Relaxed structures: Im-3m Ir3Ge7(110) on I41md TaAs(001)

2 cells of Ir3Ge7(110) on 9 of TaAs(001), with [1-1-1] along [2-10]; the film is strained by +3.0% and −2.9% in the plane and +0.2% along its normal. The learned potential PET-MAD placed the film on the substrate, for up to three pairs of terminations. DFT then relaxed up to 6 Å on each side of the interface, with the rest of the substrate held and the rest of the film rigid, and the same atoms of each slab alone.

The interface (36 As, 56 Ge, 24 Ir and 36 Ta atoms), relaxed in r2SCAN+rVV10:
152
Lattice="3.4374 6.8749 0 -13.7497 3.4374 0 0 0 36" pbc="T T F"
As -3.434 1.709 6.5
As 0.003 1.709 6.5
As -10.309 5.146 6.5
As -6.871 5.146 6.5
As -3.434 5.146 6.5
As 0.003 5.146 6.5
As -10.309 8.584 6.5
As -6.871 8.584 6.5
As -3.434 8.584 6.5
Ta -12.024 3.426 7.458
Ta -8.587 3.426 7.458
Ta -5.15 3.426 7.458
Ta -1.712 3.426 7.458
Ta -12.024 6.864 7.458
Ta -8.587 6.864 7.458
Ta -5.15 6.864 7.458
Ta -1.712 6.864 7.458
Ta 1.725 6.864 7.458
As -10.308 3.435 9.462
As -6.87 3.435 9.462
As -3.433 3.435 9.462
As 0.004 3.435 9.462
As -10.308 6.873 9.462
As -6.87 6.873 9.462
As -3.433 6.873 9.462
As 0.004 6.873 9.462
As -10.308 10.31 9.462
Ta -5.152 1.717 10.445
Ta -1.715 1.717 10.445
Ta -12.027 5.155 10.445
Ta -8.59 5.155 10.445
Ta -5.152 5.155 10.445
Ta -1.715 5.155 10.445
Ta 1.722 5.155 10.445
Ta -8.59 8.592 10.445
Ta -5.152 8.592 10.445
As -12.023 3.43 12.398
As -8.597 3.443 12.398
As -5.153 3.432 12.389
As -1.715 3.423 12.393
As 1.714 3.431 12.395
As -8.591 6.874 12.396
As -5.147 6.879 12.395
As -1.718 6.887 12.393
As 1.72 6.878 12.389
Ta -3.432 5.145 13.345
Ta -0.001 5.165 13.344
Ta -6.881 1.731 13.37
Ta -3.435 1.718 13.388
Ta 0.011 1.705 13.37
Ta -10.33 5.154 13.389
Ta -6.865 5.161 13.357
Ta -10.318 8.586 13.356
Ta -6.853 8.594 13.389
As -1.664 1.685 15.334
As -5.207 1.755 15.334
As -8.607 5.152 15.306
As -5.131 5.153 15.303
As -1.716 5.157 15.274
As 1.697 5.161 15.301
As -8.576 8.599 15.306
As -12.095 5.146 15.39
As -5.089 8.604 15.392
Ta -3.406 3.457 16.203
Ta -10.335 6.897 16.188
Ta -6.849 6.854 16.191
Ta -0.028 6.858 16.203
Ta -10.311 3.439 16.343
Ta -6.878 3.536 16.344
Ta -0.051 3.465 16.316
Ta -3.381 6.85 16.316
Ta -10.306 10.215 16.343
Ge -3.436 1.72 18.065
Ge -8.597 6.883 18.118
Ge -11.888 3.306 18.514
Ge -8.736 3.575 18.514
Ge -3.15 5.013 18.451
Ge -0.288 5.303 18.45
Ir -1.482 3.118 18.59
Ir -10.494 5.428 18.575
Ge -5.979 5.791 18.557
Ir -1.955 7.199 18.588
Ge -11.217 7.959 18.551
Ir -6.693 8.326 18.576
Ge -1.051 0.572 18.657
Ge -5.817 2.872 18.658
Ge -0.014 3.437 20.536
Ir -4.692 4.636 20.493
Ge -11.998 5.128 20.535
Ir 1.258 5.682 20.493
Ge -3.421 6.881 20.535
Ge -5.186 8.629 20.535
Ir -7.388 3.989 20.619
Ir -9.797 9.77 20.621
Ge -2.892 2.904 20.664
Ge -9.168 5.709 20.652
Ge -0.543 7.414 20.663
Ge -8.018 8.05 20.654
Ge -1.107 0.67 22.052
Ge -5.766 2.777 22.053
Ge -6.268 5.824 22.052
Ge -10.917 7.935 22.054
Ge -11.764 3.199 22.637
Ge -8.859 3.681 22.634
Ge -3.191 4.915 22.592
Ge -0.244 5.403 22.59
Ir -1.402 3.136 22.668
Ir -10.63 5.47 22.676
Ir -2.033 7.184 22.667
Ir -6.553 8.287 22.677
Ge -3.436 1.717 23.636
Ge -8.592 6.874 23.636
Ge 0.862 2.576 23.665
Ge -4.294 7.733 23.665
Ir -1.157 1.189 24.631
Ir -5.716 2.26 24.63
Ir -6.313 6.345 24.631
Ir -10.873 7.417 24.63
Ge -7.448 4.07 24.66
Ge -4.583 4.532 24.664
Ge 1.146 5.789 24.66
Ge -9.739 9.688 24.664
Ge -1.456 3.631 25.234
Ge -10.578 4.971 25.231
Ge -1.984 6.689 25.231
Ge -6.612 8.787 25.234
Ir -11.694 3.141 26.594
Ir -8.931 3.748 26.591
Ir -3.1 4.86 26.594
Ir -0.337 5.467 26.591
Ge 0.339 1.45 26.692
Ge -7.214 1.999 26.692
Ge 1.379 3.718 26.692
Ge -4.818 6.606 26.692
Ge -2.548 0.857 26.799
Ge -4.329 2.59 26.801
Ge -7.704 6.013 26.799
Ge -9.486 7.746 26.801
Ge -1.853 3.837 28.591
Ge -10.183 4.766 28.589
Ge -1.589 6.484 28.589
Ge -7.009 8.994 28.591
Ir -0.949 1.278 28.703
Ir -5.929 2.174 28.704
Ir -6.105 6.434 28.703
Ir -11.085 7.33 28.704
Ge -7.456 4.235 28.868
Ge -4.58 4.372 28.865
Ge 1.138 5.954 28.868
Ge -9.736 9.528 28.865
Ge 0.859 2.581 29.547
Ge -4.297 7.737 29.547

The strained slab of Im-3m Ir3Ge7(110) alone (56 Ge and 24 Ir atoms), relaxed in r2SCAN+rVV10:
80
Lattice="3.4374 6.8749 0 -13.7497 3.4374 0 0 0 25.6" pbc="T T F"
Ge -3.442 1.727 6.819
Ge -8.596 6.88 6.817
Ge -11.718 3.354 7.572
Ge -8.909 3.528 7.567
Ge -3.126 5.075 7.575
Ge -0.318 5.249 7.57
Ir -1.638 2.998 7.705
Ir -10.398 5.606 7.702
Ir -1.807 7.327 7.702
Ir -6.792 8.152 7.705
Ge -6.109 2.976 7.837
Ge -0.793 0.467 7.857
Ge -5.956 5.621 7.866
Ge -11.246 8.133 7.855
Ge -0.05 3.457 9.627
Ge -11.983 5.149 9.627
Ge -3.39 6.869 9.629
Ge -5.206 8.614 9.628
Ge -2.892 2.871 9.756
Ir -7.378 3.992 9.791
Ir -4.649 4.616 9.792
Ge -9.14 5.732 9.752
Ir 1.212 5.71 9.79
Ge -0.548 7.452 9.752
Ge -8.049 8.026 9.756
Ir -9.807 9.77 9.791
Ge -1.119 0.678 11.198
Ge -5.756 2.772 11.199
Ge -6.275 5.835 11.199
Ge -10.914 7.929 11.2
Ir -1.402 3.131 11.798
Ge -11.765 3.208 11.77
Ge -8.861 3.677 11.768
Ge -3.17 4.926 11.771
Ge -0.268 5.396 11.769
Ir -10.629 5.474 11.798
Ir -2.036 7.193 11.798
Ir -6.559 8.288 11.799
Ge -3.437 1.719 12.787
Ge 0.86 2.578 12.816
Ge -8.594 6.876 12.787
Ge -4.296 7.735 12.816
Ir -1.159 1.191 13.782
Ir -5.718 2.262 13.782
Ge -7.449 4.072 13.811
Ge -4.585 4.534 13.815
Ge 1.144 5.791 13.811
Ir -6.315 6.347 13.782
Ir -10.874 7.419 13.782
Ge -9.741 9.69 13.815
Ge -1.458 3.633 14.386
Ge -10.58 4.973 14.382
Ge -1.986 6.691 14.382
Ge -6.614 8.789 14.386
Ir -11.695 3.143 15.746
Ir -8.932 3.75 15.743
Ir -3.101 4.862 15.746
Ir -0.339 5.469 15.743
Ge 0.337 1.452 15.844
Ge -7.216 2.001 15.844
Ge 1.378 3.72 15.844
Ge -4.819 6.608 15.844
Ge -2.55 0.859 15.951
Ge -4.331 2.592 15.952
Ge -7.706 6.015 15.951
Ge -9.487 7.748 15.952
Ge -1.855 3.84 17.743
Ge -10.184 4.768 17.74
Ge -1.591 6.486 17.74
Ge -7.011 8.996 17.743
Ir -0.951 1.28 17.854
Ir -5.931 2.176 17.855
Ir -6.107 6.436 17.854
Ir -11.087 7.332 17.855
Ge -7.457 4.237 18.02
Ge -4.582 4.374 18.017
Ge 1.136 5.956 18.02
Ge -9.738 9.53 18.017
Ge 0.858 2.583 18.698
Ge -4.299 7.739 18.698

The interface (36 As, 56 Ge, 24 Ir and 36 Ta atoms), relaxed in r2SCAN+rVV10:
152
Lattice="3.4374 6.8749 0 -13.7497 3.4374 0 0 0 38.4" pbc="T T F"
As -3.434 1.709 7.474
As 0.003 1.709 7.474
As -10.309 5.146 7.474
As -6.871 5.146 7.474
As -3.434 5.146 7.474
As 0.003 5.146 7.474
As -10.309 8.584 7.474
As -6.871 8.584 7.474
As -3.434 8.584 7.474
Ta -12.024 3.426 8.432
Ta -8.587 3.426 8.432
Ta -5.15 3.426 8.432
Ta -1.712 3.426 8.432
Ta -12.024 6.864 8.432
Ta -8.587 6.864 8.432
Ta -5.15 6.864 8.432
Ta -1.712 6.864 8.432
Ta 1.725 6.864 8.432
As -10.308 3.435 10.437
As -6.87 3.435 10.437
As -3.433 3.435 10.437
As 0.004 3.435 10.437
As -10.308 6.873 10.437
As -6.87 6.873 10.437
As -3.433 6.873 10.437
As 0.004 6.873 10.437
As -10.308 10.31 10.437
Ta -5.152 1.717 11.419
Ta -1.715 1.717 11.419
Ta -12.027 5.155 11.419
Ta -8.59 5.155 11.419
Ta -5.152 5.155 11.419
Ta -1.715 5.155 11.419
Ta 1.722 5.155 11.419
Ta -8.59 8.592 11.419
Ta -5.152 8.592 11.419
As -12.005 3.442 13.372
As -8.591 3.436 13.377
As -5.178 3.43 13.373
As -1.721 3.43 13.354
As -12.009 6.871 13.362
As -8.574 6.873 13.375
As -5.171 6.874 13.375
As -1.737 6.876 13.362
As 1.725 6.88 13.354
Ta -3.46 1.712 14.318
Ta 0.026 1.722 14.317
Ta -3.455 5.146 14.322
Ta 0.002 5.155 14.298
Ta -10.291 8.602 14.322
Ta -10.29 5.16 14.37
Ta -6.889 5.151 14.368
Ta -6.856 8.597 14.368
Ta -3.455 8.587 14.371
As -1.718 1.718 16.22
As -1.723 5.124 16.25
As 1.727 5.189 16.25
As -5.185 1.697 16.337
As -5.148 5.136 16.287
As -11.998 5.178 16.335
As -8.598 8.614 16.286
As -8.636 5.106 16.382
As -5.109 8.644 16.382
Ta -3.391 6.826 17.149
Ta -10.355 6.923 17.147
Ta 0.001 0.059 17.172
Ta -3.434 3.38 17.172
Ta -0.033 3.493 17.178
Ta 0.037 6.818 17.183
Ta -6.873 6.876 17.241
Ta -10.379 3.418 17.443
Ta -6.805 3.459 17.444
Ge -3.113 1.415 19.295
Ge -0.317 2.031 19.293
Ge -8.875 6.757 19.269
Ge -4.871 7 19.27
Ge -4.772 3.885 19.43
Ge -8.973 9.873 19.431
Ir -2.172 3.754 19.453
Ge 0.015 5.146 19.497
Ir -6.784 5.42 19.471
Ir 2.179 6.57 19.452
Ir -6.963 8.336 19.47
Ge -8.592 3.442 19.762
Ir -6.392 3.05 21.141
Ir -10.793 3.834 21.14
Ge -4.635 1.181 21.218
Ge -12.552 5.703 21.219
Ir 2.137 4.607 21.285
Ir -2.141 5.715 21.284
Ge -9.893 6.232 21.4
Ge -3.856 7.53 21.401
Ge -1.965 3.233 21.831
Ge 1.969 7.09 21.83
Ge -6.658 5.453 21.854
Ge -7.091 8.308 21.854
Ge -4.905 3.204 23.216
Ge -12.279 3.682 23.217
Ir -3.106 1.459 23.305
Ir -0.331 1.989 23.306
Ge -7.721 2.582 23.285
Ge 0.827 4.24 23.306
Ge -9.463 4.303 23.283
Ge -3.654 5.423 23.263
Ge -0.826 6.082 23.303
Ge -10.095 8.339 23.263
Ir -8.277 6.604 23.355
Ir -5.472 7.157 23.355
Ge -1.948 3.223 24.832
Ge -6.646 5.381 24.827
Ge 1.948 7.1 24.827
Ge -7.104 8.379 24.832
Ge 1.126 2.318 25.345
Ge -9.72 6.283 25.344
Ge -4.03 7.474 25.345
Ge -1.127 8.002 25.344
Ir -6.313 2.9 25.375
Ir -10.869 3.984 25.372
Ir 2.281 4.619 25.375
Ir -2.276 5.703 25.372
Ge -8.591 3.44 26.479
Ge -4.298 4.299 26.466
Ge 0.002 5.158 26.479
Ge -9.454 9.455 26.466
Ir -2.014 3.746 27.303
Ir -6.582 4.858 27.303
Ir 2.011 6.577 27.303
Ir -7.17 8.902 27.303
Ge -3.146 1.472 27.37
Ge -0.294 1.973 27.372
Ge -8.302 6.628 27.37
Ge -5.45 7.129 27.372
Ge -6.27 2.406 27.978
Ge -10.921 4.474 27.977
Ge -2.328 6.193 27.977
Ge -11.426 7.562 27.978
Ir -12.587 5.734 29.31
Ir -9.759 6.303 29.308
Ir -3.993 7.453 29.31
Ir -1.166 8.021 29.308
Ge -0.029 0.114 29.547
Ge -3.404 3.323 29.549
Ge -5.185 5.27 29.547
Ge -8.56 8.48 29.549
Ge -0.718 3.963 29.593
Ge -7.875 4.634 29.588
Ge 0.719 6.352 29.588
Ge -5.875 9.119 29.593
Ge -6.363 2.265 30.977
Ge -10.836 4.634 30.981
Ge -2.242 6.352 30.981
Ge -11.519 7.421 30.977

The strained slab of Im-3m Ir3Ge7(110) alone (56 Ge and 24 Ir atoms), relaxed in r2SCAN+rVV10:
80
Lattice="3.4374 6.8749 0 -13.7497 3.4374 0 0 0 25.6" pbc="T T F"
Ge -3.061 1.523 6.88
Ge -0.375 1.929 6.871
Ge -8.217 6.679 6.88
Ge -5.532 7.085 6.871
Ir -1.988 3.658 7.203
Ir -6.606 4.95 7.201
Ir 1.987 6.669 7.201
Ir -7.144 8.814 7.203
Ge -8.594 3.445 7.723
Ge 0 5.164 7.723
Ge -4.297 4.304 7.798
Ge -9.454 9.46 7.798
Ge -12.538 5.803 8.91
Ge -9.809 6.244 8.912
Ge -3.944 7.521 8.91
Ge -1.215 7.962 8.912
Ir -6.337 2.944 9.037
Ir -10.851 3.946 9.037
Ir 2.257 4.662 9.037
Ir -2.258 5.665 9.037
Ge -1.947 3.236 9.559
Ge -6.647 5.374 9.557
Ge 1.947 7.093 9.557
Ge -7.103 8.392 9.559
Ir -3.098 1.44 11.029
Ir -0.341 2.014 11.03
Ge -7.731 2.537 11.036
Ge -4.888 3.174 11.035
Ge -12.299 3.718 11.035
Ge 0.862 4.255 11.036
Ge -9.454 4.352 11.035
Ge -3.706 5.437 11.035
Ge -0.861 6.07 11.035
Ir -8.254 6.596 11.029
Ir -5.497 7.17 11.03
Ge -10.044 8.33 11.035
Ge -1.949 3.225 12.576
Ge -6.647 5.384 12.572
Ge 1.947 7.102 12.572
Ge -7.105 8.382 12.576
Ge 1.125 2.32 13.09
Ir -6.314 2.902 13.12
Ir -10.87 3.986 13.116
Ir 2.28 4.621 13.12
Ir -2.277 5.705 13.116
Ge -9.721 6.285 13.088
Ge -4.031 7.476 13.09
Ge -1.128 8.004 13.088
Ge -8.592 3.442 14.223
Ge -4.299 4.301 14.21
Ge 0.001 5.16 14.223
Ge -9.455 9.457 14.21
Ir -2.015 3.748 15.047
Ir -6.583 4.86 15.047
Ir 2.01 6.579 15.047
Ir -7.171 8.904 15.047
Ge -3.147 1.474 15.114
Ge -0.295 1.975 15.116
Ge -8.303 6.63 15.114
Ge -5.451 7.131 15.116
Ge -6.271 2.408 15.722
Ge -10.922 4.476 15.721
Ge -2.329 6.195 15.721
Ge -11.427 7.564 15.722
Ir -12.588 5.737 17.054
Ir -9.76 6.305 17.052
Ir -3.994 7.455 17.054
Ir -1.167 8.024 17.052
Ge -0.03 0.116 17.291
Ge -3.405 3.326 17.293
Ge -0.719 3.965 17.338
Ge -7.876 4.636 17.333
Ge -5.186 5.272 17.291
Ge 0.718 6.355 17.333
Ge -8.561 8.482 17.293
Ge -5.876 9.121 17.338
Ge -6.364 2.267 18.721
Ge -10.837 4.636 18.725
Ge -2.243 6.355 18.725
Ge -11.52 7.423 18.721

The interface (36 As, 56 Ge, 24 Ir and 36 Ta atoms), relaxed in r2SCAN+rVV10:
152
Lattice="3.4374 6.8749 0 -13.7497 3.4374 0 0 0 35.84" pbc="T T F"
As -3.434 1.709 6.662
As 0.003 1.709 6.662
As -10.309 5.146 6.662
As -6.871 5.146 6.662
As -3.434 5.146 6.662
As 0.003 5.146 6.662
As -10.309 8.584 6.662
As -6.871 8.584 6.662
As -3.434 8.584 6.662
Ta -12.024 3.426 7.62
Ta -8.587 3.426 7.62
Ta -5.15 3.426 7.62
Ta -1.712 3.426 7.62
Ta -12.024 6.864 7.62
Ta -8.587 6.864 7.62
Ta -5.15 6.864 7.62
Ta -1.712 6.864 7.62
Ta 1.725 6.864 7.62
As -10.308 3.435 9.625
As -6.87 3.435 9.625
As -3.433 3.435 9.625
As 0.004 3.435 9.625
As -10.308 6.873 9.625
As -6.87 6.873 9.625
As -3.433 6.873 9.625
As 0.004 6.873 9.625
As -10.308 10.31 9.625
Ta -5.152 1.717 10.607
Ta -1.715 1.717 10.607
Ta -12.027 5.155 10.607
Ta -8.59 5.155 10.607
Ta -5.152 5.155 10.607
Ta -1.715 5.155 10.607
Ta 1.722 5.155 10.607
Ta -8.59 8.592 10.607
Ta -5.152 8.592 10.607
As -12.019 3.439 12.552
As -8.576 3.445 12.56
As -5.16 3.446 12.563
As -1.728 3.437 12.559
As -12.021 6.866 12.558
As -8.589 6.871 12.558
As -5.16 6.872 12.551
As -1.716 6.863 12.561
As 1.714 6.874 12.559
Ta -3.454 1.718 13.546
Ta 0.003 1.716 13.515
Ta -10.288 5.144 13.55
Ta 0.011 5.144 13.544
Ta -3.457 5.156 13.542
Ta -10.306 8.588 13.511
Ta -6.868 8.601 13.52
Ta -3.427 8.586 13.5
Ta -6.877 5.178 13.554
As -5.083 8.601 15.435
As -1.719 1.736 15.47
As -5.228 1.759 15.488
As -12.021 5.113 15.471
As -1.726 5.11 15.473
As 1.771 5.113 15.476
As -8.558 5.195 15.545
As -5.202 5.222 15.527
As -8.625 8.588 15.46
Ta -10.305 3.427 16.277
Ta -0.009 6.868 16.26
Ta 0.065 3.324 16.373
Ta -3.518 3.533 16.383
Ta -3.369 6.852 16.546
Ta 3.409 6.866 16.524
Ta -6.817 7.004 16.481
Ta -6.912 3.454 16.607
Ta -10.317 6.848 16.556
Ge -3.42 1.799 18.121
Ge 0.07 5.037 18.113
Ge -9.103 2.45 18.27
Ge -8.429 7.356 18.425
Ge -11.921 3.415 18.485
Ge -0.424 1.962 18.559
Ge -2.905 4.829 18.566
Ge -5.174 6.808 18.589
Ge -5.278 3.725 18.749
Ge -10.655 8.685 18.695
Ge -11.822 6.453 18.754
Ge -3.075 8.425 18.756
Ir -9.963 4.824 18.972
Ir -7.117 5.324 19.008
Ir -1.352 6.708 19.041
Ir 1.425 6.988 19.039
Ge -8.242 3.635 20.438
Ge -3.599 1.424 20.582
Ge 0.243 5.334 20.568
Ge -8.828 6.345 20.595
Ir -9.098 9.024 20.742
Ir 0.62 2.763 20.919
Ir -3.956 3.97 20.921
Ir -4.532 7.972 20.892
Ge -0.533 0.486 21.013
Ge -11.347 4.433 21.001
Ge -2.774 6.235 21.035
Ge -5.749 5.709 21.05
Ge -1.666 3.363 21.818
Ge -11.115 7.642 21.84
Ge -6.833 8.534 21.848
Ge -5.963 2.537 21.903
Ir -3.683 1.999 22.95
Ir -8.233 3.018 22.913
Ir 0.365 4.734 22.938
Ir -8.861 7.174 22.906
Ge -9.976 4.802 23.055
Ge -7.126 5.344 23.074
Ge -1.376 6.545 23.066
Ge 1.501 7.054 23.052
Ge 0.686 2.286 23.508
Ge -4.017 4.444 23.509
Ge -4.47 7.442 23.508
Ge -9.173 9.6 23.509
Ir -0.459 0.514 25.015
Ir -11.466 4.499 25.014
Ir -5.615 5.67 25.015
Ir -2.872 6.218 25.014
Ge -5.104 1.599 25.08
Ge -2.247 2.242 25.078
Ge -9.68 2.769 25.077
Ge -6.821 3.409 25.078
Ge -1.086 4.487 25.077
Ge 1.772 5.128 25.078
Ge -10.26 6.755 25.08
Ge -7.403 7.398 25.078
Ge 0.698 2.267 26.543
Ge -4.034 4.464 26.543
Ge -4.458 7.424 26.543
Ge -9.19 9.62 26.543
Ir -3.694 2.007 27.054
Ir -8.236 3.012 27.051
Ir 0.358 4.731 27.051
Ir -8.85 7.163 27.054
Ge -9.903 4.853 27.242
Ge -7.187 5.315 27.232
Ge -1.309 6.572 27.242
Ge 1.407 7.033 27.232
Ge -1.672 3.368 28.331
Ge -6.828 8.524 28.331
Ge -5.961 2.502 28.379
Ge -11.117 7.658 28.379
Ir 0.647 2.724 28.877
Ir -3.987 4.014 28.88
Ir -4.509 7.881 28.877
Ir -9.143 9.171 28.88
Ge -0.46 0.59 29.208
Ge -11.471 4.431 29.23
Ge -5.616 5.746 29.208
Ge -2.877 6.149 29.23

The strained slab of Im-3m Ir3Ge7(110) alone (56 Ge and 24 Ir atoms), relaxed in r2SCAN+rVV10:
80
Lattice="3.4374 6.8749 0 -13.7497 3.4374 0 0 0 25.6" pbc="T T F"
Ge -3.763 1.41 7.13
Ge -8.113 3.582 7.11
Ge 0.671 5.162 7.17
Ge -9.103 6.685 7.175
Ge -0.752 2.298 8.224
Ge -12 6.242 8.179
Ge -5.974 7.543 8.25
Ge -10.176 9.035 8.185
Ge -7.664 9.536 8.227
Ge -5.255 3.723 8.291
Ge -2.434 4.285 8.266
Ge -3.225 8.084 8.265
Ir -1.281 6.465 8.548
Ir -9.931 4.795 8.56
Ir -7.155 5.38 8.551
Ir 1.499 7.045 8.559
Ge -3.594 1.403 9.948
Ge -8.276 3.558 9.946
Ge 0.351 5.224 9.931
Ge -8.785 6.619 9.933
Ge -0.502 0.522 10.528
Ir 0.636 2.763 10.508
Ir -3.913 3.904 10.471
Ge -11.368 4.446 10.527
Ge -5.652 5.685 10.485
Ge -2.781 6.161 10.484
Ir -4.521 7.939 10.478
Ir -9.068 9.081 10.509
Ge -5.936 2.482 11.355
Ge -1.642 3.347 11.412
Ge -11.091 7.639 11.37
Ge -6.792 8.496 11.411
Ir -3.675 1.954 12.443
Ir -8.195 3.014 12.445
Ir 0.39 4.73 12.45
Ge -9.937 4.807 12.53
Ge -7.072 5.319 12.516
Ge -1.36 6.521 12.515
Ge 1.505 7.034 12.531
Ir -8.822 7.111 12.451
Ge 0.714 2.263 13.009
Ge -3.989 4.421 13.01
Ge -4.442 7.419 13.009
Ge -9.145 9.577 13.01
Ir -0.431 0.491 14.516
Ir -11.437 4.476 14.515
Ir -5.587 5.647 14.516
Ir -2.844 6.195 14.515
Ge -5.076 1.576 14.581
Ge -2.219 2.219 14.579
Ge -9.651 2.746 14.578
Ge -6.793 3.386 14.579
Ge -1.058 4.464 14.578
Ge 1.801 5.105 14.579
Ge -10.232 6.732 14.581
Ge -7.375 7.375 14.579
Ge 0.726 2.244 16.044
Ge -4.005 4.441 16.043
Ge -4.43 7.401 16.044
Ge -9.162 9.597 16.043
Ir -3.666 1.984 16.555
Ir -8.208 2.989 16.552
Ir 0.386 4.708 16.552
Ir -8.822 7.14 16.555
Ge -9.875 4.83 16.743
Ge -7.159 5.292 16.733
Ge -1.281 6.549 16.743
Ge 1.435 7.01 16.733
Ge -1.644 3.345 17.832
Ge -6.8 8.501 17.832
Ge -5.933 2.478 17.88
Ge -11.089 7.635 17.88
Ir 0.675 2.701 18.378
Ir -3.959 3.991 18.381
Ir -4.481 7.857 18.378
Ir -9.115 9.148 18.381
Ge -0.432 0.567 18.709
Ge -11.443 4.408 18.731
Ge -5.588 5.723 18.709
Ge -2.849 6.126 18.731
